Relaxed crystal structures

La3Cu3Sb4 (I-43d), relaxed in HSE06:
{"group": "I-43d", "cell": {"a": 9.877}, "sites": [["La", "12a", 0.375, 0, 0.25], ["Cu", "12b", 0.875, 0, 0.25], ["Sb", "16c", 0.0786, 0.0786, 0.0786]]}

Lu3Au3Sb4 (I-43d), relaxed in HSE06:
{"group": "I-43d", "cell": {"a": 9.793}, "sites": [["Lu", "12a", 0.375, 0, 0.25], ["Au", "12b", 0.875, 0, 0.25], ["Sb", "16c", 0.0879, 0.0879, 0.0879]]}

La3Au3Sb4 (I-43d), relaxed in HSE06:
{"group": "I-43d", "cell": {"a": 10.171}, "sites": [["La", "12a", 0.375, 0, 0.25], ["Au", "12b", 0.875, 0, 0.25], ["Sb", "16c", 0.0839, 0.0839, 0.0839]]}
